Relaxed surfaces of Pd6VSe2S6 (R3)

Miller indices refer to the conventional cell with roughly a = 9.2 Å, c = 12.1 Å. A slab's termination, or an adsorbate's site, needn't be the most stable one. Unless it was free, the lattice is the bulk crystal's, which may come from another functional.

A (01-12) slab (36 Pd, 36 S, 12 Se and 6 V atoms, net moment 5.5 μB), relaxed in r2SCAN with the first 34 atoms held:
90
Lattice="6.5445 0 0 -0.0122 18.3949 0 0 0 28.4992" pbc="T T F"
Pd 6.453 5.576 11.694
Pd 6.447 14.774 11.694
Pd 3.025 7.813 11.926
Pd 3.019 17.01 11.926
S 4.396 2.684 12.71
S 4.39 11.882 12.71
S 4.51 6.25 12.787
S 4.504 15.448 12.787
S 1.464 2.527 13.093
S 1.472 6.598 13.142
S 1.458 11.724 13.093
S 1.465 15.796 13.142
V 2.802 4.58 13.401
V 2.796 13.777 13.401
Pd 3.157 1.152 14.017
Pd 3.151 10.349 14.017
Pd 6.122 3.385 14.106
Pd 6.116 12.583 14.106
Se 5.206 9.086 14.474
Se 5.199 18.283 14.474
Pd 4.627 6.774 15.08
Pd 4.621 15.972 15.08
S 4.369 4.421 15.226
S 4.363 13.619 15.226
Pd 1.413 6.92 15.429
Pd 1.407 16.117 15.429
Se 1.232 4.499 15.509
Se 1.226 13.696 15.509
S 1.88 9.188 15.604
S 1.874 18.385 15.604
Pd 6.397 0.938 16.34
Pd 6.391 10.135 16.34
Pd 2.968 3.174 16.573
Pd 2.962 12.372 16.573
S 4.405 7.518 8.142
S 4.448 16.763 8.136
S 3.923 1.813 8.185
S 4.314 10.866 8.204
S 1.517 7.362 8.342
S 1.493 16.582 8.337
S 1.862 1.919 8.456
S 1.446 10.979 8.48
Pd 2.996 12.585 8.877
V 2.832 9.123 9.086
V 2.864 18.276 9.117
Pd 3.173 6.031 9.433
Pd 3.175 15.31 9.411
Pd 6.194 8.052 9.54
Pd 6.211 17.321 9.558
Se 5.242 13.801 9.706
Se 5.189 4.614 9.801
Pd 4.522 2.303 10.431
Pd 4.827 11.387 10.484
S 4.501 9.09 10.727
Pd 1.606 2.349 10.76
Pd 1.294 11.467 10.791
S 1.901 13.855 10.842
S 4.509 18.339 10.768
S 1.925 4.666 10.909
Se 1.169 9.103 11.114
Se 1.194 18.367 11.128
S 4.408 10.758 17.342
S 4.482 1.636 17.356
S 4.44 7.101 17.431
S 4.354 16.293 17.398
S 1.335 7.129 17.724
S 1.153 16.49 17.747
S 1.457 1.792 17.835
S 1.447 11.065 17.758
V 3.023 18.312 17.942
V 2.827 9.084 18.164
Pd 2.768 14.842 18.58
Pd 6.194 5.492 18.676
Pd 2.903 5.634 18.705
Pd 6.117 14.892 18.718
Pd 6.068 8.234 18.754
Pd 5.541 17.584 19.046
Pd 3.988 2.029 19.593
Pd 4.447 11.198 19.566
Se 4.452 13.571 19.803
Se 4.523 4.345 19.939
S 1.287 4.602 19.934
Pd 1.071 11.632 19.891
Pd 0.992 2.362 19.987
S 4.283 8.934 20.004
S 1.18 13.921 19.95
Pd 1.624 16.86 20.086
Se 1.204 9.229 20.215
S 3.566 18.153 20.186
Se 0.215 0.26 20.906

A (01-12) slab (36 Pd, 36 S, 12 Se and 6 V atoms, net moment 6.3 μB), relaxed in r2SCAN with the first 34 atoms held:
90
Lattice="6.5445 0 0 -0.0122 18.3949 0 0 0 28.4992" pbc="T T F"
Pd 6.453 5.576 11.694
Pd 6.447 14.774 11.694
Pd 3.025 7.813 11.926
Pd 3.019 17.01 11.926
S 4.396 2.684 12.71
S 4.39 11.882 12.71
S 4.51 6.25 12.787
S 4.504 15.448 12.787
S 1.464 2.527 13.093
S 1.472 6.598 13.142
S 1.458 11.724 13.093
S 1.465 15.796 13.142
V 2.802 4.58 13.401
V 2.796 13.777 13.401
Pd 3.157 1.152 14.017
Pd 3.151 10.349 14.017
Pd 6.122 3.385 14.106
Pd 6.116 12.583 14.106
Se 5.206 9.086 14.474
Se 5.199 18.283 14.474
Pd 4.627 6.774 15.08
Pd 4.621 15.972 15.08
S 4.369 4.421 15.226
S 4.363 13.619 15.226
Pd 1.413 6.92 15.429
Pd 1.407 16.117 15.429
Se 1.232 4.499 15.509
Se 1.226 13.696 15.509
S 1.88 9.188 15.604
S 1.874 18.385 15.604
Pd 6.397 0.938 16.34
Pd 6.391 10.135 16.34
Pd 2.968 3.174 16.573
Pd 2.962 12.372 16.573
S 4.398 7.529 8.148
S 4.443 16.768 8.14
S 3.917 1.807 8.184
S 4.299 10.857 8.204
S 1.512 7.36 8.339
S 1.492 16.584 8.336
S 1.856 1.917 8.455
S 1.436 10.98 8.479
Pd 2.99 12.583 8.872
V 2.808 9.12 9.09
V 2.854 18.275 9.122
Pd 3.17 6.032 9.432
Pd 3.172 15.31 9.409
Pd 6.193 8.061 9.539
Pd 6.21 17.326 9.557
Se 5.237 13.801 9.706
Se 5.186 4.615 9.801
Pd 4.518 2.304 10.429
Pd 4.819 11.388 10.483
S 4.494 9.091 10.72
Pd 1.603 2.351 10.76
Pd 1.292 11.469 10.792
S 1.898 13.855 10.838
S 4.506 18.34 10.765
S 1.924 4.667 10.908
Se 1.167 9.105 11.119
Se 1.195 18.369 11.129
S 4.412 10.761 17.347
S 4.467 1.609 17.351
S 4.451 7.1 17.423
S 4.47 16.193 17.431
S 1.335 7.139 17.72
S 1.227 16.452 17.747
S 1.449 1.818 17.835
S 1.447 11.068 17.765
V 2.926 18.292 17.938
V 2.828 9.086 18.164
Pd 2.825 14.819 18.594
Pd 6.183 14.796 18.64
Pd 6.21 5.513 18.654
Pd 2.908 5.647 18.688
Pd 6.068 8.249 18.754
Pd 5.764 17.497 19.028
Pd 4.062 2.015 19.601
Pd 4.413 11.187 19.58
Se 4.512 13.558 19.802
Se 4.54 4.34 19.882
S 1.296 4.636 19.934
Pd 1.161 11.612 19.923
Pd 1.092 2.388 20
S 4.276 8.922 20.01
S 1.237 13.905 19.967
Pd 1.897 16.884 20.111
Se 1.215 9.208 20.224
S 3.844 18.144 20.18
Se 0.432 0.228 20.857

A (01-12) slab (18 Pd, 18 S, 6 Se and 3 V atoms, net moment 2.8 μB), relaxed in r2SCAN with the first 17 atoms held:
45
Lattice="6.5445 0 0 -0.0061 9.1974 0 0 0 28.2667" pbc="T T F"
Pd 6.453 5.576 11.694
Pd 3.025 7.813 11.926
S 4.396 2.684 12.71
S 4.51 6.25 12.787
S 1.464 2.527 13.093
S 1.472 6.598 13.142
V 2.802 4.58 13.401
Pd 3.157 1.152 14.017
Pd 6.122 3.385 14.106
Se 5.206 9.086 14.474
Pd 4.627 6.774 15.08
S 4.369 4.421 15.226
Pd 1.413 6.92 15.429
Se 1.232 4.499 15.509
S 1.88 9.188 15.604
Pd 6.397 0.938 16.34
Pd 2.968 3.174 16.573
S 4.41 7.637 8.08
S 4.333 1.746 8.193
S 1.509 7.474 8.274
S 1.437 1.86 8.473
Pd 3.005 3.444 8.908
V 2.848 0.016 9.055
Pd 3.159 6.187 9.367
Pd 6.19 8.099 9.513
Se 5.237 4.655 9.689
Pd 4.837 2.215 10.48
S 4.495 9.113 10.722
Pd 1.29 2.295 10.789
S 1.911 4.693 10.821
Se 1.188 9.12 11.085
S 4.419 1.568 17.356
S 4.445 7.101 17.419
S 1.33 7.151 17.716
S 1.462 1.859 17.754
V 2.836 9.081 18.176
Pd 6.209 5.539 18.662
Pd 2.895 5.646 18.681
Pd 6.06 8.267 18.748
Pd 4.375 1.983 19.599
Pd 1.234 2.372 19.916
Se 4.548 4.346 19.858
S 1.28 4.639 19.939
S 4.268 8.909 20.02
Se 1.224 9.163 20.238

A (2-1-13) slab (24 Pd, 24 S, 8 Se and 4 V atoms, net moment 3.7 μB), relaxed in r2SCAN with the first 21 atoms held:
60
Lattice="6.5099 0 0 0.0573 14.5927 0 0 0 27.5688" pbc="T T F"
V 3.849 7.456 11.39
Pd 0.438 8.782 11.778
S 5.026 5.42 11.922
S 4.627 12.499 12.113
S 2.204 8.103 13.115
S 2.153 0.275 13.168
Pd 0.12 11.823 13.153
S 5.096 0.615 13.478
Se 5.312 8.156 13.46
Pd 1.884 5.861 13.809
Pd 3.362 2.154 13.934
Se 1.306 3.481 13.978
Pd 3.547 9.733 14.044
Pd 5.127 5.846 14.189
V 3.912 13.3 14.334
S 2.076 11.502 14.401
Pd 0.444 0.034 14.722
S 5.089 11.265 14.866
S 4.632 3.751 15.057
Pd 0.125 3.075 16.097
S 2.267 13.947 16.059
S 5.055 2.703 7.445
S 2.127 2.557 7.55
Pd 3.513 4.382 8.04
Se 1.791 6.167 8.213
S 5.017 6.153 8.319
Pd 0.289 2.591 8.984
Pd 3.471 7.743 9.011
V 3.818 1.736 9.059
S 3.822 14.164 9.109
S 1.919 9.309 9.988
Pd 0.127 5.825 10.058
S 2.018 2.282 10.446
S 4.993 9.214 10.371
Pd 2.008 0.001 10.889
Se 5.314 2.38 10.908
Pd 3.339 10.825 11.031
Se 1.365 12.262 11.06
Pd 4.848 0.042 11.211
Pd 3.439 3.917 11.182
S 1.984 5.69 11.455
S 2.247 6.124 16.107
S 5.168 6.364 16.466
Se 5.41 14.03 16.52
Se 1.435 9.342 16.663
Pd 1.938 11.694 16.664
Pd 3.499 8.019 16.787
Pd 3.569 1.01 17.015
Pd 4.998 11.671 17.072
S 2.039 2.758 17.322
V 3.802 4.543 17.4
Pd 0.595 6.279 17.725
S 5.134 2.617 17.923
S 4.715 9.624 17.945
Pd 0.265 8.905 18.695
Pd 0.55 3.748 18.85
Pd 3.124 6.653 19.187
S 2.603 4.484 19.492
Se 5.519 5.78 19.493
S 1.871 8.266 20.069
